Relaxed structures from a DFT study of interstitial H in amorphous In-Ga-Zn oxide (In:Ga:Zn = 2:2:1)

They can include metastable forms and reference structures, such as a clean host or a free molecule. Learned potentials proposed many of the starting structures, and made any amorphous part.

A periodic cell (Ga28HIn28O98Zn14, charge -1), relaxed in r2SCAN:
169
Lattice="12.8194 0 0 0 12.8194 0 0 0 12.8194" pbc="T T T"
Zn 3.76 11.827 0.08
Ga 11.678 5.348 0.286
O 10.813 2.056 0.41
O 5.201 2.594 0.397
O 0.37 6.645 0.713
O 3.586 9.934 0.74
O 5.459 12.661 0.732
In 0.316 0.208 0.897
O 10.622 6.873 0.88
O 7.854 7.415 0.885
Zn 9.399 8.645 0.876
In 1.493 9.903 0.907
O 7.836 3.968 1.14
O 2.489 4.09 1.175
O 12.339 9.515 1.223
Ga 6.708 11.322 1.189
In 2.379 6.26 1.41
O 2.079 11.96 1.442
O 11.256 12.025 1.476
In 8.962 5.699 1.619
In 9.203 0.461 1.662
O 3.197 1.594 1.78
Ga 11.91 7.801 1.79
Ga 5.234 1.313 2.042
O 11.537 4.492 1.966
O 8.338 11.476 2.003
Ga 11.434 2.652 2.185
O 5.915 10.079 2.192
O 7.096 1.386 2.292
O 4.959 7.6 2.303
Zn 6.776 8.287 2.316
O 2.155 8.389 2.334
O 0.155 1.622 2.362
Ga 4.189 9.256 2.389
O 10.349 8.849 2.566
Ga 3.163 3.464 2.782
Ga 2.803 0.074 2.853
O 9.874 1.872 2.917
Zn 11.386 10.57 2.984
In 7.164 3.271 3.112
O 3.322 5.468 3.213
O 4.979 2.946 3.255
O 4.555 0.088 3.423
O 6.991 5.43 3.357
O 12.539 7.287 3.468
O 9.691 5.97 3.588
Zn 5.224 6.181 3.566
Zn 8.188 10.711 3.799
Ga 1.034 8.578 3.85
O 7.777 8.788 3.928
In 11.851 5.248 4.02
O 0.331 10.253 4.008
O 3.881 10.001 4.135
O 11.741 3.061 4.21
O 2.474 2.639 4.321
O 1.742 12.748 4.291
In 9.778 8.013 4.366
O 10.049 10.792 4.412
In 0.467 1.616 4.51
O 6.777 11.642 4.749
O 8.447 3.622 4.76
Ga 2.484 6.027 4.794
O 0.976 5.039 4.933
Ga 8.116 5.49 4.926
In 4.478 1.687 5.007
In 9.968 2.254 5
O 2.233 7.83 5.037
Ga 4.994 11.275 5.053
O 5.228 7.291 5.225
O 12.159 12.695 5.312
Ga 0.866 11.496 5.396
O 6.544 1.747 5.465
Ga 3.944 8.637 5.513
O 9.202 0.413 5.71
Ga 10.543 11.939 5.721
O 8.565 7.017 5.845
Ga 7.349 0.14 5.863
In 6.984 8.454 5.92
O 3.563 5.183 6.011
O 11.115 5.316 5.958
O 11.066 8.456 5.985
O 4.3 12.662 6.043
O 6.767 4.956 6.219
In 2.071 3.688 6.271
O 5.251 9.804 6.355
O 0.335 2.51 6.534
Zn 7.244 3.185 6.528
O 1.431 10.092 6.631
O 8.316 9.845 6.794
O 3.608 2.32 6.859
O 10.165 2.803 6.998
Zn 11.785 3.844 7.006
O 1.541 12.614 7.006
In 5.178 5.91 7.073
Ga 10.027 9.398 7.192
In 11.347 6.809 7.295
O 3.473 8.027 7.276
O 10.88 11.066 7.342
Ga 3.39 0.521 7.55
Ga 1.702 8.461 7.591
O 7.031 12.51 7.6
O 0.585 7.05 7.761
O 6.402 7.494 7.853
Zn 0.463 1.202 7.961
Ga 1.843 11.155 8.196
O 2.038 4.327 8.274
Zn 7.805 10.89 8.349
O 7.426 2.66 8.415
O 9.932 7.951 8.447
In 4.918 8.939 8.496
O 3.574 11.755 8.629
In 9.674 2.005 8.739
O 11.871 5.043 8.695
Ga 6.771 0.916 8.939
Ga 0.886 5.571 8.938
Zn 8.018 7.092 8.857
O 4.843 1.245 8.952
O 2.155 1.459 8.982
In 3.619 3.059 9.012
O 5.244 4.663 8.951
O 11.66 0.966 9.112
O 1.89 9.493 9.137
O 8.469 5.212 9.329
In 11.287 11.656 9.349
O 6.363 10.087 9.371
O 8.577 0.583 9.646
Ga 6.976 4.135 9.592
O 9.306 10.656 9.655
O 0.785 11.793 9.669
O 4.222 7.686 10.015
O 11.901 9.778 10.088
Ga 4.395 12.485 10.136
In 10.373 5.238 10.329
O 10.282 3.021 10.496
O 1.678 6.07 10.466
In 10.166 8.671 10.526
O 6.239 12.746 10.544
Zn 1.658 0.484 10.582
Ga 0.801 10.096 10.605
O 8.283 7.702 10.734
In 3.89 5.757 10.799
O 11.445 6.962 10.887
O 3.561 3.682 11.006
O 7.147 3.11 11.187
Ga 6.14 10.229 11.158
O 4.344 10.832 11.176
In 8.796 12.016 11.213
In 11.63 1.581 11.283
O 10.888 12.362 11.447
O 3.404 0.523 11.57
O 6.068 5.719 11.631
Zn 0.516 7.13 11.551
In 3.725 8.652 11.8
O 1.542 8.879 11.805
O 0.772 1.471 12.038
H 12.421 4.504 11.991
Ga 6.99 7.282 11.97
In 6.347 1.255 12.115
O 5.846 8.693 12.121
O 10.009 9.822 12.348
O 7.36 10.971 12.287
O 0.406 11.268 12.304
In 9.042 3.003 12.358
O 9.81 4.931 12.392
O 8.386 0.908 12.56
In 3.017 2.532 12.638
O 3.46 6.741 12.606
Zn 6.23 4.201 12.731
Ga 11.434 10.878 12.78

A periodic cell (Ga28HIn28O98Zn14, charge -1), relaxed in HSE06:
169
Lattice="12.8194 0 0 0 12.8194 0 0 0 12.8194" pbc="T T T"
Zn 3.752 11.851 0.086
Ga 11.699 5.333 0.304
O 10.797 2.057 0.411
O 5.219 2.606 0.382
O 0.382 6.64 0.719
O 5.46 12.676 0.729
O 3.574 9.945 0.75
In 0.308 0.205 0.891
O 10.643 6.855 0.896
O 7.863 7.415 0.877
Zn 9.432 8.62 0.88
In 1.489 9.903 0.907
O 7.853 3.987 1.13
O 2.524 4.103 1.169
O 12.347 9.509 1.248
Ga 6.71 11.341 1.179
In 2.379 6.266 1.419
O 2.068 11.973 1.44
O 11.258 12.021 1.462
In 9.226 0.462 1.642
In 8.973 5.704 1.599
O 3.196 1.61 1.759
Ga 11.93 7.789 1.802
Ga 5.228 1.323 2.042
O 11.58 4.473 1.978
O 8.325 11.51 2.004
Ga 11.437 2.637 2.188
O 5.923 10.082 2.16
O 7.088 1.415 2.265
O 4.961 7.615 2.322
Zn 6.779 8.293 2.31
O 2.153 8.4 2.334
O 0.145 1.599 2.368
Ga 4.2 9.271 2.392
O 10.361 8.824 2.584
Ga 2.785 0.102 2.846
Ga 3.164 3.465 2.783
O 9.893 1.839 2.92
Zn 11.395 10.553 2.995
In 7.15 3.283 3.083
O 3.302 5.475 3.217
O 4.973 2.948 3.257
O 4.535 0.123 3.41
O 6.966 5.415 3.355
O 12.565 7.265 3.468
O 9.682 5.948 3.566
Zn 5.207 6.185 3.571
Zn 8.188 10.714 3.794
Ga 1.044 8.574 3.852
O 7.779 8.788 3.93
In 11.868 5.232 4.022
O 0.338 10.242 4.029
O 11.733 3.049 4.22
O 3.915 9.986 4.155
O 2.468 2.634 4.31
O 1.728 12.751 4.283
In 9.758 7.976 4.355
O 10.049 10.82 4.4
In 0.46 1.613 4.515
O 8.436 3.599 4.725
Ga 2.481 6.023 4.808
O 6.771 11.635 4.762
O 0.982 5.03 4.95
Ga 8.103 5.463 4.904
In 4.478 1.665 5
In 9.956 2.249 4.99
O 2.245 7.826 5.034
Ga 5.008 11.241 5.113
O 5.23 7.274 5.245
O 12.164 12.693 5.333
Ga 0.868 11.5 5.403
O 6.529 1.724 5.477
Ga 3.951 8.619 5.526
O 9.202 0.415 5.712
Ga 10.544 11.943 5.721
O 8.544 6.992 5.814
Ga 7.352 0.133 5.868
O 11.131 5.334 5.949
In 6.985 8.428 5.916
O 3.566 5.183 6.019
O 11.034 8.437 5.967
O 4.292 12.647 6.044
O 6.784 4.929 6.213
In 2.08 3.677 6.266
O 5.273 9.771 6.372
O 0.341 2.517 6.529
Zn 7.246 3.159 6.518
O 1.408 10.11 6.655
O 3.61 2.313 6.841
O 8.3 9.805 6.809
O 10.159 2.788 6.992
Zn 11.771 3.845 6.992
O 1.548 12.623 7.01
In 5.204 5.864 7.062
Ga 10.018 9.386 7.18
In 11.37 6.816 7.288
O 3.459 8.061 7.288
O 10.853 11.056 7.338
Ga 3.381 0.531 7.548
Ga 1.696 8.488 7.614
O 7.04 12.51 7.606
O 0.588 7.068 7.772
O 6.404 7.453 7.854
Zn 0.457 1.205 7.956
Ga 1.836 11.175 8.213
O 2.052 4.334 8.259
Zn 7.784 10.868 8.347
O 7.442 2.648 8.409
O 9.951 7.944 8.437
In 4.941 8.879 8.508
In 9.68 1.999 8.736
O 11.883 5.049 8.688
O 3.552 11.796 8.653
Ga 6.767 0.918 8.937
O 4.843 1.267 8.948
O 5.273 4.636 8.93
Ga 0.896 5.57 8.926
Zn 8.037 7.071 8.861
O 2.151 1.487 8.978
In 3.621 3.07 9.008
O 11.638 0.945 9.105
O 1.876 9.517 9.151
In 11.273 11.645 9.34
O 8.489 5.199 9.351
O 6.329 10.086 9.373
O 8.573 0.596 9.648
Ga 6.996 4.116 9.575
O 9.297 10.66 9.656
O 0.769 11.807 9.674
O 4.201 7.688 10.037
O 11.892 9.786 10.086
Ga 4.383 12.524 10.148
In 10.4 5.228 10.334
O 10.29 3.011 10.49
O 1.673 6.065 10.46
In 10.167 8.667 10.516
Zn 1.643 0.515 10.576
Ga 0.787 10.111 10.613
O 6.224 12.785 10.551
O 8.281 7.712 10.728
In 3.868 5.776 10.833
O 11.436 6.963 10.88
O 3.558 3.708 10.994
O 7.165 3.12 11.189
Ga 6.122 10.259 11.157
O 4.337 10.868 11.193
In 8.789 12.027 11.194
In 11.595 1.552 11.282
O 10.868 12.346 11.442
O 3.387 0.56 11.572
Zn 0.517 7.129 11.551
O 6.043 5.752 11.653
In 3.722 8.671 11.814
O 1.542 8.892 11.806
O 0.71 1.444 12.029
H 12.44 4.52 11.979
Ga 6.986 7.303 11.964
In 6.374 1.264 12.133
O 5.842 8.714 12.104
O 10.03 9.79 12.346
O 7.355 11.002 12.27
O 0.393 11.251 12.31
In 9.052 3.013 12.353
O 9.84 4.921 12.394
O 8.4 0.917 12.555
In 3.073 2.561 12.637
O 3.439 6.769 12.619
Zn 6.254 4.217 12.716
Ga 11.428 10.87 12.78

A periodic cell (Ga28In28O98Zn14), relaxed in r2SCAN:
168
Lattice="12.8194 0 0 0 12.8194 0 0 0 12.8194" pbc="T T T"
Zn 3.719 11.862 0.098
O 10.819 1.992 0.448
O 5.21 2.643 0.372
Ga 11.562 5.48 0.507
O 0.251 6.571 0.642
O 5.429 12.701 0.723
O 3.54 9.952 0.762
In 0.311 0.237 0.876
O 7.758 7.547 0.919
Zn 9.248 8.828 0.936
In 1.453 9.917 0.926
O 10.417 6.875 0.998
O 7.96 4.098 1.068
O 12.29 9.475 1.145
O 2.449 4.103 1.168
Ga 6.686 11.392 1.211
In 2.308 6.254 1.405
O 2.066 11.99 1.451
O 11.259 12.006 1.472
In 9.318 0.435 1.584
O 3.194 1.633 1.771
Ga 11.74 7.871 1.841
In 8.701 5.888 1.874
Ga 5.214 1.363 2.025
O 11.648 4.461 2.037
O 8.335 11.504 2.002
O 7.09 1.456 2.166
Ga 11.431 2.629 2.235
O 5.868 10.167 2.221
O 4.937 7.651 2.338
O 2.076 8.347 2.301
O 0.146 1.595 2.389
Zn 6.716 8.4 2.382
Ga 4.161 9.302 2.399
O 10.284 8.932 2.591
Ga 3.157 3.486 2.776
Ga 2.795 0.112 2.855
O 9.851 1.844 2.928
Zn 11.374 10.637 3.015
In 7.199 3.268 3.088
O 4.994 2.992 3.245
O 3.315 5.482 3.195
O 7.029 5.47 3.347
O 4.553 0.139 3.409
O 12.471 7.3 3.451
Zn 5.215 6.207 3.564
O 9.71 6.034 3.693
Ga 1.001 8.56 3.838
Zn 8.183 10.757 3.81
O 7.767 8.826 3.961
O 0.319 10.251 3.979
In 11.855 5.244 4.067
O 3.848 10.013 4.15
O 11.725 3.041 4.245
O 2.475 2.649 4.313
O 1.744 12.747 4.298
In 9.769 8.097 4.436
O 10.035 10.792 4.447
In 0.469 1.609 4.532
O 8.466 3.644 4.723
O 6.756 11.654 4.746
Ga 2.497 6.032 4.79
In 4.491 1.705 4.995
In 9.943 2.226 5.007
O 0.978 5.062 4.955
Ga 8.159 5.501 4.998
O 2.217 7.833 5.022
Ga 4.979 11.274 5.074
O 5.23 7.294 5.232
O 12.149 12.677 5.312
O 6.572 1.752 5.428
Ga 0.865 11.491 5.388
Ga 3.931 8.637 5.515
O 9.194 0.4 5.785
Ga 10.54 11.928 5.765
Ga 7.33 0.133 5.879
O 8.551 7.056 5.894
O 3.599 5.172 5.973
O 11.098 5.314 5.989
In 6.963 8.475 5.954
O 11.071 8.483 6.034
O 4.297 12.679 6.034
O 6.792 4.95 6.228
In 2.089 3.692 6.265
O 5.234 9.807 6.363
O 0.351 2.517 6.542
Zn 7.237 3.17 6.529
O 1.422 10.1 6.627
O 8.311 9.852 6.82
O 3.626 2.329 6.851
O 10.133 2.815 6.993
Zn 11.777 3.818 6.996
O 1.538 12.619 7.001
In 5.187 5.898 7.079
In 11.361 6.817 7.304
O 3.459 8.028 7.274
Ga 10.007 9.392 7.263
O 10.892 11.043 7.367
Ga 3.383 0.533 7.54
Ga 1.694 8.477 7.589
O 6.951 12.482 7.593
O 0.586 7.063 7.787
O 6.382 7.492 7.88
Zn 0.454 1.19 7.954
Ga 1.838 11.169 8.197
O 2.109 4.381 8.251
O 7.428 2.612 8.409
Zn 7.772 10.893 8.369
O 9.931 7.92 8.48
In 4.892 8.928 8.52
O 3.558 11.782 8.638
In 9.65 1.889 8.676
O 11.925 5.008 8.674
Ga 6.738 0.881 8.946
O 5.292 4.64 8.935
Ga 0.925 5.573 8.929
Zn 7.996 7.086 8.887
O 4.83 1.258 8.96
O 2.146 1.49 8.969
In 3.641 3.076 9.003
O 11.643 0.914 9.072
O 1.878 9.505 9.137
O 8.484 5.209 9.333
O 6.321 10.102 9.393
In 11.287 11.619 9.359
O 8.548 0.473 9.595
Ga 7.012 4.098 9.562
O 9.301 10.596 9.647
O 0.776 11.799 9.676
O 4.157 7.684 10.028
In 10.43 5.194 10.205
O 11.888 9.773 10.182
Ga 4.35 12.533 10.156
O 10.222 2.918 10.421
O 1.617 6.006 10.524
Zn 1.629 0.527 10.567
In 10.137 8.647 10.562
Ga 0.808 10.114 10.615
O 6.199 12.765 10.579
In 3.858 5.772 10.844
O 8.251 7.69 10.768
O 11.419 6.946 10.89
O 3.562 3.706 10.993
In 11.579 1.532 11.245
O 7.206 3.151 11.207
Ga 6.073 10.303 11.174
O 4.275 10.876 11.195
In 8.784 11.961 11.209
O 10.872 12.333 11.443
Zn 0.467 7.175 11.507
O 3.354 0.568 11.583
O 6.013 5.777 11.687
In 3.682 8.673 11.814
O 1.513 8.881 11.816
O 0.708 1.5 12.008
Ga 6.923 7.345 11.986
In 6.396 1.28 12.147
O 5.783 8.751 12.116
O 10.385 4.69 12.225
O 7.325 10.985 12.311
O 0.409 11.287 12.322
In 9.11 3.024 12.357
O 9.95 9.863 12.353
O 8.432 0.904 12.517
In 3.04 2.561 12.627
O 3.404 6.77 12.631
Zn 6.252 4.227 12.71
Ga 11.434 10.861 12.754

A periodic cell (Ga28HIn28O98Zn14, charge +1), relaxed in r2SCAN:
169
Lattice="12.8194 0 0 0 12.8194 0 0 0 12.8194" pbc="T T T"
Zn 3.626 11.841 0.155
O 5.112 2.624 0.297
O 10.857 2.187 0.5
Ga 12.024 5.208 0.577
O 0.46 6.59 0.639
O 3.498 9.938 0.717
O 10.603 6.426 0.788
O 5.347 12.685 0.776
O 7.862 7.657 0.902
O 12.234 9.373 0.867
In 1.403 9.876 0.876
O 8.078 4.135 0.966
In 0.287 0.115 1.101
Zn 9.011 9.383 1.07
O 2.545 4.105 1.224
Ga 6.592 11.339 1.164
In 2.509 6.257 1.384
O 11.204 11.893 1.392
In 9.374 0.249 1.613
Ga 11.683 7.748 1.58
O 2.075 11.893 1.663
In 8.792 5.964 1.787
O 3.223 1.597 1.92
O 8.317 11.264 1.902
Ga 5.176 1.358 2.065
O 7.037 1.488 2.092
O 11.928 4.305 2.147
O 5.809 10.137 2.22
O 4.897 7.61 2.255
O 2.153 8.316 2.252
Ga 11.416 2.535 2.377
Zn 6.68 8.361 2.357
O 10.269 8.778 2.412
Ga 4.091 9.264 2.354
O 0.035 1.4 2.645
Zn 11.318 10.502 2.848
O 9.806 1.698 2.943
Ga 3.157 3.48 2.86
Ga 2.818 0.079 2.999
In 7.252 3.299 3.005
O 5.03 3.005 3.29
O 3.341 5.478 3.289
O 7.05 5.494 3.252
O 12.408 7.238 3.277
O 4.606 0.093 3.502
Zn 5.237 6.193 3.522
O 9.746 6.046 3.622
Ga 0.956 8.408 3.69
O 0.3 10.127 3.706
O 7.778 8.819 3.895
Zn 8.214 10.739 3.862
In 11.847 5.216 4.076
O 3.811 10.05 4.081
O 2.479 2.616 4.379
O 11.626 2.956 4.377
In 9.798 8.082 4.351
O 10.093 10.683 4.393
O 1.839 12.689 4.498
O 8.559 3.696 4.551
In 0.428 1.502 4.716
O 6.833 11.731 4.695
Ga 8.183 5.502 4.924
Ga 2.491 6.051 4.865
Ga 5.024 11.36 4.885
In 9.825 2.141 5.037
O 0.967 5.068 4.984
O 2.131 7.864 5.022
In 4.683 1.805 5.064
Ga 0.79 11.284 5.094
O 5.214 7.317 5.161
O 12.193 12.496 5.274
Ga 3.957 8.71 5.431
O 6.765 1.82 5.517
O 9.256 0.269 5.764
O 8.541 7.064 5.819
Ga 10.592 11.792 5.807
Ga 7.378 0.134 5.927
O 10.978 5.253 5.948
In 6.984 8.504 5.913
O 11.1 8.374 5.96
O 4.538 12.734 6.056
In 2.048 3.655 6.248
O 6.819 4.909 6.183
O 3.521 5.253 6.155
O 5.299 9.878 6.216
O 1.414 10.227 6.482
O 0.27 2.523 6.617
Zn 7.535 3.228 6.683
O 8.363 9.881 6.741
O 3.701 2.38 6.858
Zn 11.572 3.725 6.926
In 5.26 5.987 6.991
O 9.672 2.923 7.062
O 3.449 8.195 7.17
Ga 10.025 9.288 7.193
O 1.671 0.093 7.348
In 11.339 6.737 7.273
Ga 1.628 8.464 7.303
O 11.014 10.833 7.345
Ga 3.484 0.442 7.436
O 0.614 6.975 7.607
O 7.042 12.534 7.668
O 6.367 7.57 7.839
Ga 1.804 11.195 8.122
Zn 0.345 1.305 8.175
O 11.322 0.636 8.291
O 2.005 4.168 8.284
Zn 7.845 10.867 8.334
In 4.79 9.241 8.401
O 7.051 2.674 8.531
O 9.925 7.89 8.451
O 11.91 4.991 8.595
O 3.65 11.442 8.553
In 9.806 1.88 8.82
Ga 0.925 5.54 8.825
In 3.748 3.204 8.892
Zn 7.964 7.085 8.874
O 1.628 9.419 8.894
Ga 6.907 0.896 9.04
O 3.897 1.178 9.098
O 5.229 4.763 9.118
O 6.38 10.141 9.344
In 11.306 11.664 9.319
O 8.506 5.229 9.448
O 9.337 10.638 9.601
Ga 7.03 4.148 9.725
O 0.775 11.697 9.668
O 8.554 0.631 9.831
O 4.229 7.886 9.942
O 0.542 1.836 9.999
Ga 4.126 12.448 10.164
In 10.597 5.212 10.272
O 5.914 0.23 10.436
O 1.724 6.001 10.378
O 10.193 3.059 10.548
Ga 0.821 9.959 10.459
In 10.076 8.685 10.553
O 11.822 9.907 10.582
In 4.073 5.937 10.689
O 8.211 7.759 10.721
O 11.432 7.049 10.786
H 2.323 4.218 10.854
Zn 1.27 0.304 10.982
O 3.2 3.785 10.987
Ga 6.088 10.262 11.107
O 4.296 10.847 11.188
O 7.192 3.091 11.297
In 8.938 11.926 11.272
O 10.986 12.429 11.357
In 12.105 2.396 11.52
Zn 0.514 7.057 11.476
O 3.155 0.42 11.648
O 6.123 5.763 11.675
O 1.545 8.858 11.727
O 12.047 4.473 11.762
In 3.71 8.715 11.787
Ga 6.987 7.379 12.017
In 6.372 1.18 12.206
O 5.835 8.779 12.159
O 7.179 11.221 12.201
O 9.798 10.036 12.304
In 9.072 2.817 12.366
Ga 11.514 10.857 12.429
O 0.544 11.434 12.377
O 3.494 6.754 12.514
O 8.428 0.805 12.626
O 0.921 1.628 12.639
In 2.914 2.426 12.74
Zn 6.256 4.188 12.741

A periodic cell (Ga28HIn28O98Zn14, charge +1), relaxed in HSE06:
169
Lattice="12.8194 0 0 0 12.8194 0 0 0 12.8194" pbc="T T T"
Zn 3.626 11.844 0.135
O 5.084 2.646 0.264
O 10.865 2.17 0.479
Ga 12.01 5.216 0.585
O 0.459 6.573 0.638
O 3.496 9.931 0.715
O 10.607 6.438 0.816
O 5.348 12.684 0.775
O 8.104 4.139 0.946
O 7.867 7.653 0.9
O 12.247 9.358 0.887
In 1.411 9.854 0.873
In 0.308 0.107 1.067
Zn 9.035 9.375 1.081
O 2.527 4.099 1.223
Ga 6.612 11.358 1.163
In 2.489 6.248 1.373
O 11.251 11.87 1.385
In 9.46 0.219 1.562
Ga 11.69 7.747 1.606
O 2.073 11.893 1.647
In 8.793 5.956 1.771
O 3.205 1.593 1.901
O 8.334 11.29 1.9
O 6.98 1.546 2.029
Ga 5.138 1.357 2.07
O 11.916 4.294 2.143
O 2.148 8.312 2.241
O 5.825 10.143 2.194
O 4.907 7.628 2.274
Zn 6.686 8.371 2.349
Ga 4.109 9.278 2.349
Ga 11.417 2.519 2.365
O 10.282 8.78 2.442
O 0.023 1.372 2.625
O 9.816 1.656 2.915
Ga 3.136 3.474 2.857
Zn 11.338 10.494 2.883
Ga 2.803 0.077 2.995
In 7.213 3.31 2.979
O 7.031 5.477 3.231
O 4.997 2.999 3.306
O 3.324 5.475 3.271
O 12.43 7.221 3.282
O 4.585 0.11 3.502
Zn 5.218 6.194 3.513
O 9.728 6.03 3.605
Ga 0.974 8.4 3.69
O 0.306 10.109 3.754
O 7.785 8.83 3.894
Zn 8.216 10.755 3.859
In 11.865 5.202 4.064
O 3.841 10.043 4.088
In 9.771 8.046 4.347
O 2.435 2.614 4.36
O 11.61 2.94 4.357
O 10.089 10.734 4.392
O 8.54 3.668 4.504
O 1.815 12.679 4.483
In 0.417 1.497 4.699
O 6.823 11.723 4.719
Ga 8.169 5.473 4.889
Ga 2.5 6.045 4.861
Ga 5.024 11.343 4.924
In 9.809 2.13 4.998
O 0.974 5.075 4.991
O 2.172 7.854 4.99
In 4.669 1.789 5.067
Ga 0.786 11.284 5.126
O 5.211 7.3 5.174
O 12.2 12.503 5.311
Ga 3.949 8.694 5.437
O 6.74 1.803 5.53
O 9.243 0.284 5.77
O 8.503 7.036 5.783
Ga 10.585 11.813 5.815
Ga 7.367 0.13 5.945
O 11.01 5.286 5.928
O 11.054 8.376 5.945
In 6.978 8.487 5.89
O 3.536 5.237 6.137
O 4.517 12.729 6.055
In 2.04 3.645 6.231
O 6.834 4.87 6.165
O 5.304 9.841 6.229
O 1.391 10.259 6.547
O 0.257 2.536 6.589
Zn 7.547 3.195 6.678
O 3.687 2.39 6.841
O 8.329 9.84 6.766
Zn 11.555 3.737 6.904
O 9.686 2.905 7.033
In 5.285 5.933 6.951
O 3.428 8.22 7.183
Ga 10.005 9.289 7.189
In 11.365 6.759 7.256
O 1.697 0.154 7.386
Ga 1.633 8.529 7.413
O 10.967 10.843 7.351
Ga 3.521 0.463 7.478
O 0.61 7.04 7.661
O 7.036 12.536 7.687
O 6.369 7.511 7.827
Zn 0.307 1.32 8.156
Ga 1.812 11.26 8.165
O 11.298 0.639 8.333
O 2.011 4.202 8.251
Zn 7.818 10.854 8.344
O 9.94 7.881 8.438
In 4.87 9.088 8.405
O 7.147 2.648 8.547
O 11.907 5.017 8.577
O 3.633 11.572 8.588
In 9.769 1.88 8.807
Ga 0.921 5.551 8.825
In 3.73 3.237 8.883
Zn 7.995 7.064 8.872
O 1.682 9.5 8.974
Ga 6.894 0.884 9.072
O 4.103 1.255 9.081
O 5.258 4.734 9.128
In 11.278 11.659 9.329
O 6.343 10.125 9.352
O 8.517 5.216 9.46
O 9.322 10.621 9.611
Ga 7.052 4.121 9.72
O 0.732 11.748 9.673
O 8.562 0.605 9.826
O 0.532 1.901 9.977
O 4.21 7.833 9.956
Ga 4.16 12.493 10.178
In 10.598 5.208 10.253
O 1.693 5.967 10.396
O 5.959 0.206 10.504
O 10.191 3.051 10.532
In 10.08 8.68 10.549
Ga 0.823 10.036 10.523
O 11.824 9.901 10.566
In 4.122 5.913 10.733
O 8.217 7.756 10.714
H 2.325 4.304 10.849
O 11.403 7.038 10.796
Zn 1.282 0.37 10.929
O 3.18 3.823 10.974
Ga 6.062 10.28 11.117
O 4.283 10.864 11.199
O 7.21 3.085 11.304
In 8.925 11.911 11.268
O 10.963 12.389 11.377
In 12.108 2.423 11.506
Zn 0.5 7.064 11.47
O 3.153 0.453 11.617
O 6.13 5.774 11.697
O 1.546 8.856 11.731
O 11.989 4.474 11.778
In 3.698 8.704 11.783
Ga 6.995 7.393 12.011
O 5.816 8.766 12.123
O 7.201 11.175 12.211
In 6.382 1.206 12.255
O 9.813 10.004 12.308
In 9.086 2.801 12.354
Ga 11.514 10.831 12.429
O 0.554 11.384 12.356
O 3.492 6.75 12.524
O 8.437 0.796 12.635
O 0.919 1.622 12.61
In 2.91 2.449 12.728
Zn 6.28 4.187 12.739
